Relaxed surfaces of Cd5Se4S (P3m1)

Miller indices refer to the conventional cell with roughly a = 4.3 Å, c = 35.5 Å. A slab's termination, or an adsorbate's site, needn't be the most stable one. Unless it was free, the lattice is the bulk crystal's, which may come from another functional.

A (11-21) slab (50 Cd, 10 S and 40 Se atoms), relaxed in r2SCAN+rVV10 with the first 38 atoms held:
100
Lattice="7.4151 0 0 3.7075 34.9818 0 0 0 24.9009" pbc="T T F"
Se 7.415 3.899 10.45
Cd 7.415 6.543 10.612
S 2.472 7.265 10.656
Cd 2.472 9.797 10.812
Se 7.415 10.701 10.867
Cd 7.415 13.34 11.029
Se 2.472 14.242 11.084
Cd 2.472 16.881 11.246
Se 7.415 17.783 11.301
Cd 7.415 20.422 11.463
Se 2.472 21.325 11.518
Cd 9.887 23.964 11.68
Se 7.415 24.866 11.736
Cd 7.415 27.505 11.897
Se 9.887 28.408 11.953
Cd 9.887 31.047 12.114
Se 7.415 31.947 12.17
Cd 7.415 34.592 12.332
S 6.179 0.333 12.376
Cd 6.179 2.866 12.531
Se 3.708 3.768 12.587
Cd 3.708 6.412 12.749
S 6.179 7.134 12.793
Cd 6.179 9.666 12.948
Se 3.708 10.57 13.004
Cd 3.708 13.209 13.165
Se 6.179 14.111 13.221
Cd 6.179 16.75 13.383
Se 3.708 17.652 13.438
Cd 3.708 20.291 13.6
Se 6.179 21.194 13.655
Cd 6.179 23.833 13.817
Se 3.708 24.735 13.872
Cd 3.708 27.374 14.034
Se 6.179 28.277 14.089
Cd 6.179 30.916 14.251
Se 3.708 31.816 14.306
Cd 3.708 34.461 14.468
Se 2.706 21.513 7.031
Se 7.37 24.944 7.252
Se 10.028 28.576 7.414
Se 7.248 32.11 7.669
Cd 9.696 23.972 7.84
Cd 7.843 21.281 7.916
Cd 7.852 27.37 8.045
S 6.252 0.513 8.148
Se 3.532 3.933 8.091
Cd 9.454 30.949 8.255
S 6.246 7.348 8.542
Se 3.503 10.77 8.57
Cd 7.809 34.42 8.643
Cd 5.747 2.839 8.751
Se 6.322 14.31 8.82
Se 3.482 17.719 8.925
Cd 4.103 6.254 9.024
Cd 5.717 9.661 9.175
Cd 3.554 20.251 9.316
Cd 4.119 13.124 9.38
Se 5.963 21.506 9.489
Cd 6.207 24.223 9.496
Se 3.73 25.098 9.624
Cd 5.707 16.658 9.654
Cd 3.678 27.8 9.674
Se 6.233 28.506 9.752
Cd 6.227 31.199 9.904
Se 3.698 32.003 9.986
Cd 3.718 34.69 10.217
S 2.469 0.45 10.281
Cd 2.498 3.023 10.325
S 2.468 0.213 14.462
Se 7.41 3.641 14.725
Cd 2.491 2.763 14.752
Cd 7.443 6.316 14.88
S 2.474 7.076 14.863
Se 7.401 10.534 15.127
Cd 2.479 9.641 15.197
Cd 7.789 19.873 15.296
Cd 7.437 13.231 15.41
Se 2.542 14.035 15.377
Cd 9.424 23.389 15.41
Se 7.423 17.355 15.616
Cd 7.854 26.951 15.64
Cd 2.608 16.732 15.786
Se 2.614 20.97 15.907
Cd 9.463 30.483 15.85
Cd 7.804 33.967 15.962
Se 7.236 24.521 16.125
Cd 5.722 2.414 16.293
Se 10.059 28.04 16.349
Cd 4.091 5.868 16.38
S 6.225 0.032 16.603
Se 7.246 31.546 16.574
Cd 5.755 9.259 16.694
S 6.244 6.869 17.008
Cd 4.143 12.707 16.959
Se 3.52 3.457 17.059
Cd 5.584 16.19 17.345
Se 3.545 10.258 17.503
Se 6.354 13.77 17.72
Se 3.737 17.764 17.796

A (10-10) slab (50 Cd, 10 S and 40 Se atoms), relaxed in r2SCAN+rVV10 with the first 40 atoms held:
100
Lattice="4.2811 0 0 0 34.9162 0 0 0 30.446" pbc="T T F"
S 0 0.727 12.133
Cd 0 3.265 12.133
S 0 7.541 12.133
Cd 0 10.078 12.133
Se 0 14.531 12.133
Cd 0 17.175 12.133
Se 0 21.627 12.133
Cd 0 24.271 12.133
Se 0 28.723 12.133
Cd 0 31.367 12.133
Cd 0 0.004 14.605
Se 0 4.168 14.605
Cd 0 6.818 14.605
Se 0 10.984 14.605
Cd 0 13.627 14.605
Se 0 18.079 14.605
Cd 0 20.723 14.605
Se 0 25.175 14.605
Cd 0 27.819 14.605
Se 0 32.27 14.605
S 2.141 0.727 15.841
Cd 2.141 3.265 15.841
S 2.141 7.541 15.841
Cd 2.141 10.078 15.841
Se 2.141 14.531 15.841
Cd 2.141 17.175 15.841
Se 2.141 21.627 15.841
Cd 2.141 24.271 15.841
Se 2.141 28.723 15.841
Cd 2.141 31.367 15.841
Cd 2.141 0.004 18.313
Se 2.141 4.168 18.313
Cd 2.141 6.818 18.313
Se 2.141 10.984 18.313
Cd 2.141 13.627 18.313
Se 2.141 18.079 18.313
Cd 2.141 20.723 18.313
Se 2.141 25.175 18.313
Cd 2.141 27.819 18.313
Se 2.141 32.27 18.313
Se 0 10.711 6.943
Se 0 17.832 6.93
Se 0 24.936 6.927
Se 0 32.1 6.94
Se 0 3.972 6.954
Cd 0 13.088 7.789
Cd 0 20.206 7.783
Cd 0 27.312 7.777
Cd 0 34.422 7.944
Cd 0 6.297 7.951
Cd 2.141 3.262 8.291
Cd 2.141 10.064 8.314
Cd 2.141 17.177 8.294
Cd 2.141 24.286 8.294
Cd 2.141 31.385 8.271
Se 2.141 14.453 8.401
Se 2.141 21.563 8.406
Se 2.141 28.668 8.402
S 2.141 0.684 8.577
S 2.141 7.481 8.579
Se 2.141 4.102 10.85
Se 2.141 18.036 10.839
Se 2.141 25.136 10.839
Se 2.141 32.197 10.835
Se 2.141 10.95 10.852
Cd 2.141 13.597 10.917
Cd 2.141 20.687 10.917
Cd 2.141 27.789 10.916
Cd 2.141 6.735 11.028
Cd 2.141 34.837 11.027
S 0 0.71 19.496
Cd 0 3.248 19.521
S 0 7.564 19.484
Cd 0 10.104 19.547
Cd 0 17.154 19.526
Cd 0 24.232 19.517
Cd 0 31.294 19.492
Se 0 14.509 19.599
Se 0 21.584 19.608
Se 0 28.649 19.617
Se 0 4.12 22.029
Cd 0 6.817 21.955
Se 0 11.049 22.032
Se 0 18.054 22.029
Se 0 25.089 22.034
Se 0 32.102 22.022
Cd 0 34.795 21.952
Cd 0 13.767 22.165
Cd 0 20.77 22.162
Cd 0 27.801 22.166
Cd 2.141 2.781 22.597
Cd 2.141 9.716 22.627
Cd 2.141 16.735 22.698
Cd 2.141 23.756 22.682
Cd 2.141 30.773 22.661
S 2.141 0.444 23.155
S 2.141 7.371 23.163
Se 2.141 21.385 23.544
Se 2.141 28.414 23.548
Se 2.141 14.362 23.555

A (11-20) slab (80 Cd, 16 S and 64 Se atoms), relaxed in r2SCAN+rVV10 with the first 40 atoms held:
160
Lattice="7.4151 0 0 0 34.9162 0 0 0 29.3639" pbc="T T F"
Cd 3.708 0.004 13.612
S 6.179 0.727 13.612
Cd 6.179 3.265 13.612
Se 3.708 4.168 13.612
Cd 3.708 6.818 13.612
S 6.179 7.541 13.612
Cd 6.179 10.078 13.612
Se 3.708 10.984 13.612
Cd 3.708 13.627 13.612
Se 6.179 14.531 13.612
Cd 6.179 17.175 13.612
Se 3.708 18.079 13.612
Cd 3.708 20.723 13.612
Se 6.179 21.627 13.612
Cd 6.179 24.271 13.612
Se 3.708 25.175 13.612
Cd 3.708 27.819 13.612
Se 6.179 28.723 13.612
Cd 6.179 31.367 13.612
Se 3.708 32.27 13.612
Cd 0 0.004 15.752
S 2.472 0.727 15.752
Cd 2.472 3.265 15.752
Se 0 4.168 15.752
Cd 0 6.818 15.752
S 2.472 7.541 15.752
Cd 2.472 10.078 15.752
Se 0 10.984 15.752
Cd 0 13.627 15.752
Se 2.472 14.531 15.752
Cd 2.472 17.175 15.752
Se 0 18.079 15.752
Cd 0 20.723 15.752
Se 2.472 21.627 15.752
Cd 2.472 24.271 15.752
Se 0 25.175 15.752
Cd 0 27.819 15.752
Se 2.472 28.723 15.752
Cd 2.472 31.367 15.752
Se 0 32.27 15.752
Se 7.219 10.902 6.937
Se 2.611 14.429 6.935
Se 7.25 17.974 6.925
Se 2.628 21.502 6.925
Se 7.259 25.04 6.924
Se 2.618 28.599 6.933
Se 7.206 4.063 6.98
Se 7.239 32.128 6.966
S 2.509 0.635 7.302
S 2.498 7.458 7.306
Cd 0.414 13.296 7.636
Cd 2.022 16.828 7.632
Cd 0.435 20.367 7.631
Cd 2.032 23.896 7.631
Cd 0.439 27.435 7.629
Cd 1.988 2.988 7.731
Cd 1.991 9.816 7.703
Cd 2.018 30.99 7.658
Cd 0.342 6.404 7.868
Cd 0.369 34.467 7.858
Cd 6.158 3.213 9.228
Cd 6.161 10.114 9.204
Cd 3.702 13.688 9.201
Cd 6.172 17.213 9.191
Cd 3.707 20.735 9.188
Cd 6.175 24.272 9.185
Cd 3.698 27.803 9.185
Cd 6.167 31.303 9.21
Se 3.666 11.013 9.312
Se 6.215 14.533 9.291
Se 3.655 18.054 9.281
Se 6.219 21.591 9.282
Se 3.662 25.123 9.28
Se 6.215 28.635 9.29
Se 3.668 32.173 9.319
Se 3.681 4.139 9.352
Cd 3.722 6.81 9.4
Cd 3.719 34.85 9.385
S 6.175 0.669 9.457
S 6.173 7.56 9.458
Se 7.382 4.134 11.42
Se 7.366 10.988 11.422
Se 2.502 14.525 11.43
Se 7.374 18.062 11.419
Se 2.509 21.595 11.416
Se 7.38 25.123 11.413
Se 2.499 28.651 11.415
Se 7.392 32.191 11.414
S 2.463 0.7 11.511
Cd 2.45 3.242 11.505
Cd 0.026 6.788 11.548
S 2.465 7.568 11.522
Cd 2.444 10.116 11.48
Cd 0.009 13.643 11.473
Cd 2.455 17.183 11.478
Cd 0.009 20.721 11.477
Cd 2.466 24.254 11.48
Cd 0.001 27.778 11.49
Cd 2.467 31.301 11.506
Cd 0.022 34.844 11.561
Cd 3.734 6.788 17.816
S 6.172 7.568 17.842
Cd 3.729 34.844 17.803
S 6.171 0.7 17.853
Cd 6.157 3.242 17.859
Se 3.675 4.134 17.944
Cd 6.151 10.116 17.884
Se 3.659 10.988 17.942
Cd 3.716 13.643 17.891
Se 6.21 14.525 17.934
Cd 6.163 17.183 17.886
Se 3.666 18.062 17.945
Cd 3.717 20.721 17.887
Se 6.216 21.595 17.948
Cd 6.174 24.254 17.884
Cd 3.708 27.778 17.874
Se 6.206 28.651 17.949
Cd 6.175 31.301 17.858
Se 3.685 32.191 17.95
Se 3.672 25.123 17.951
S 2.467 0.669 19.907
S 2.465 7.56 19.906
Se 7.389 4.139 20.012
Cd 0.015 6.81 19.964
Se 7.376 32.173 20.045
Cd 0.011 34.85 19.978
Cd 2.45 3.213 20.136
Se 7.373 11.013 20.052
Se 2.507 14.533 20.073
Se 7.363 18.054 20.083
Se 2.512 21.591 20.081
Se 7.369 25.123 20.084
Se 2.508 28.635 20.074
Cd 2.453 10.114 20.16
Cd 7.409 13.688 20.163
Cd 2.465 17.213 20.173
Cd -0.001 20.735 20.175
Cd 2.467 24.272 20.179
Cd 7.406 27.803 20.179
Cd 2.459 31.303 20.154
Cd 4.05 6.404 21.496
Cd 4.077 34.467 21.506
Cd 5.696 2.988 21.633
Cd 5.698 9.816 21.661
Cd 4.121 13.296 21.727
Cd 5.729 16.828 21.732
Cd 4.143 20.367 21.733
Cd 5.739 23.896 21.733
Cd 4.146 27.435 21.735
Cd 5.726 30.99 21.706
S 6.217 0.635 22.062
S 6.206 7.458 22.058
Se 3.498 4.063 22.384
Se 3.511 10.902 22.427
Se 6.318 14.429 22.429
Se 3.542 17.974 22.438
Se 6.335 21.502 22.439
Se 3.552 25.04 22.44
Se 6.326 28.599 22.431
Se 3.531 32.128 22.398
